Relaxed surfaces of Lu3C (P-3m1)

Miller indices refer to the conventional cell with roughly a = 3.5 Å, c = 17.2 Å. A slab's termination, or an adsorbate's site, needn't be the most stable one. Unless it was free, the lattice is the bulk crystal's, which may come from another functional.

A (1 0 -1 11) slab (16 C and 48 Lu atoms, net moment 2.2 μB), relaxed in r2SCAN+D4 with the first 36 atoms held:
64
Lattice="3.4865 0 0 1.7433 37.4507 0 0 0 29.6946" pbc="T T F"
Lu 3.487 6.055 11.86
Lu 1.743 18.551 11.883
C 3.487 8.437 12.075
C 1.743 20.942 12.117
Lu 3.487 10.828 12.309
Lu 1.743 23.324 12.332
Lu 3.487 35.836 12.387
Lu 1.743 28.316 13.2
Lu 1.743 3.377 13.255
Lu 3.487 15.873 13.278
C 1.743 5.759 13.47
C 3.487 18.264 13.512
Lu 1.743 8.151 13.704
Lu 3.487 20.646 13.727
Lu 1.743 33.158 13.782
Lu 3.487 25.638 14.595
Lu 3.487 0.699 14.65
Lu 1.743 13.195 14.673
C 3.487 3.081 14.865
C 1.743 15.587 14.907
Lu 3.487 5.473 15.099
Lu 1.743 17.968 15.122
Lu 3.487 30.48 15.177
Lu 1.743 22.96 15.991
Lu 3.487 35.472 16.045
Lu 3.487 10.517 16.068
C 1.743 0.403 16.26
C 3.487 12.909 16.302
Lu 1.743 2.795 16.494
Lu 3.487 15.291 16.517
Lu 1.743 27.803 16.572
Lu 3.487 20.282 17.386
Lu 1.743 32.795 17.44
Lu 1.743 7.839 17.463
C 1.743 10.231 17.697
C 1.743 35.176 17.656
Lu 3.487 26.65 7.743
Lu 3.487 1.54 7.761
C 3.487 28.659 8.284
Lu 1.743 23.94 9.122
Lu 3.487 36.343 9.063
C 1.743 26.202 9.278
Lu 1.743 28.866 9.512
Lu 1.743 3.743 9.622
Lu 1.743 33.612 10.416
Lu 1.743 8.646 10.506
Lu 3.487 21.218 10.53
C 3.487 23.567 10.651
Lu 3.487 26.121 10.863
Lu 3.487 1.117 10.987
Lu 3.487 30.953 11.874
Lu 3.487 0.111 17.865
Lu 1.743 12.625 17.898
Lu 3.487 25.171 17.891
Lu 3.487 29.991 18.918
C 3.487 32.553 19.118
Lu 3.487 9.979 19.227
Lu 1.743 22.578 19.231
Lu 3.487 34.898 19.247
Lu 1.743 27.239 20.295
C 1.743 29.923 20.503
Lu 1.743 32.185 20.649
C 3.487 27.473 21.519
Lu 3.487 29.485 22.038

A (02-23) slab (16 C and 48 Lu atoms, net moment 9.2 μB), relaxed in r2SCAN+D4 with the first 30 atoms held:
64
Lattice="3.4865 0 0 -1.7433 35.7732 0 0 0 29.1792" pbc="T T F"
Lu 1.743 31.711 12.002
C 0 3.322 12.149
Lu 0 10.721 12.294
Lu 0 25.817 12.504
C 0 33.215 12.648
Lu 1.743 4.826 12.796
Lu 1.743 20.067 12.969
Lu 1.743 34.74 13.29
Lu 0 14.207 13.462
C 0 21.591 13.61
Lu 0 28.99 13.754
Lu 1.743 8.312 13.965
C 1.743 15.711 14.109
Lu 1.743 23.095 14.257
Lu 0 2.563 14.429
Lu 0 17.235 14.75
Lu 0 32.476 14.923
C 1.743 4.087 15.07
Lu 1.743 11.486 15.215
Lu 1.743 26.581 15.425
C 1.743 33.98 15.569
Lu 0 5.591 15.717
Lu 0 20.831 15.89
Lu 0 35.504 16.211
Lu 1.743 14.972 16.383
C 1.743 22.356 16.531
Lu 1.743 29.754 16.675
Lu 0 9.077 16.886
C 0 16.476 17.03
Lu 0 23.86 17.178
Lu 0 12.787 7.686
Lu 0 27.612 8.191
C 1.743 14.154 8.364
Lu 0 15.7 8.949
Lu 0 31.044 9.059
Lu 1.743 10.018 9.432
Lu 1.743 25.187 9.697
C 1.743 32.405 9.8
Lu 0 19.326 10.06
Lu 0 33.946 10.381
Lu 1.743 13.441 10.581
C 1.743 20.708 10.756
Lu 1.743 28.295 10.9
Lu 0 7.641 11.13
C 0 14.972 11.193
Lu 0 22.278 11.291
Lu 1.743 1.918 11.486
Lu 1.743 16.506 11.832
Lu 1.743 3.286 17.346
Lu 1.743 17.878 17.695
Lu 1.743 33.285 17.854
C 0 4.819 17.984
Lu 0 12.155 18.051
Lu 0 27.267 18.317
C 0 34.83 18.412
Lu 1.743 6.348 18.598
Lu 1.743 21.588 18.782
Lu 0 0.455 19.105
C 0 23.122 19.38
Lu 1.743 9.776 19.749
Lu 1.743 24.499 20.065
Lu 0 4.083 20.229
C 1.743 5.629 20.814
Lu 0 6.999 21.488

A (11-24) slab (14 C and 42 Lu atoms, net moment 6.2 μB), relaxed in r2SCAN+D4:
56
Lattice="6.0388 0 0 0 18.6559 0 0 0 26.4632" pbc="T T F"
Lu 0.244 12.165 7.75
Lu 5.065 18.364 8.156
Lu 5.208 8.576 8.409
C 2.106 13.194 8.4
Lu 3.97 14.449 8.593
Lu 4.063 5.38 8.85
C 0.913 0.59 8.865
Lu 2.749 1.882 9.041
Lu 3.132 11.418 9.29
C 5.13 12.734 9.66
Lu 1.938 17.495 9.766
Lu 2.18 7.955 9.908
C 3.935 0.148 10.115
Lu 1.095 13.914 10.276
Lu 1.011 4.791 10.386
Lu 5.938 1.336 10.732
Lu 0.108 10.83 10.887
Lu 4.947 16.9 11.333
Lu 5.127 7.317 11.402
C 2.115 12.02 11.42
Lu 4.103 13.256 11.847
Lu 3.943 4.136 11.889
C 0.922 18.078 11.862
Lu 2.91 0.64 12.309
Lu 3.108 10.188 12.532
Lu 2.086 6.68 13.002
C 5.125 11.391 13.011
Lu 1.911 16.235 12.982
Lu 0.933 3.505 13.461
Lu 1.109 12.606 13.482
C 3.933 17.45 13.452
Lu 5.95 18.653 13.931
Lu 0.109 9.546 14.154
Lu 5.116 6.05 14.574
C 2.097 10.763 14.601
Lu 4.955 15.586 14.616
C 0.904 16.821 15.043
Lu 3.931 2.869 15.061
Lu 4.111 11.942 15.131
Lu 2.912 18.011 15.577
Lu 3.12 8.849 15.731
Lu 2.008 5.394 16.077
Lu 1.924 14.927 16.187
C 5.123 10.037 16.348
Lu 0.839 2.23 16.555
Lu 1.082 11.346 16.697
C 3.928 16.107 16.803
Lu 5.926 17.423 17.174
Lu 0.27 8.304 17.423
Lu 4.995 4.806 17.614
C 2.107 9.596 17.598
Lu 5.088 14.392 17.871
Lu 3.85 1.609 18.054
C 0.914 15.647 18.063
Lu 3.993 10.478 18.307
Lu 2.776 16.676 18.713
